Relaxed structures: Fm-3m Pt(110) on F-43m CuBr(110)

2 cells of Pt(110) on 1 of CuBr(110), with [001] along [1-10]; the film is strained by +1.0% and +1.0% in the plane and −1.0% along its normal. The learned potential PET-MAD placed the film on the substrate, for up to three pairs of terminations. DFT then relaxed up to 6 Å on each side of the interface, with the rest of the substrate held and the rest of the film rigid, and the same atoms of each slab alone.

The strained slab of Fm-3m Pt(110) alone (Pt18), relaxed in r2SCAN+rVV10:
18
Lattice="3.9765 0 0 0 5.6236 0 0 0 24" pbc="T T F"
Pt 1.424 1.048 6.673
Pt 1.424 3.859 6.673
Pt 3.411 2.453 7.805
Pt 3.411 5.265 7.805
Pt 1.421 1.047 9.31
Pt 1.421 3.859 9.31
Pt 3.408 2.453 10.63
Pt 3.408 5.265 10.63
Pt 1.419 1.047 12.01
Pt 1.419 3.859 12.01
Pt 3.408 2.453 13.357
Pt 3.408 5.265 13.357
Pt 1.422 1.047 14.716
Pt 1.422 3.859 14.716
Pt 3.414 2.451 16.221
Pt 3.414 5.263 16.221
Pt 1.428 1.044 17.36
Pt 1.428 3.856 17.36
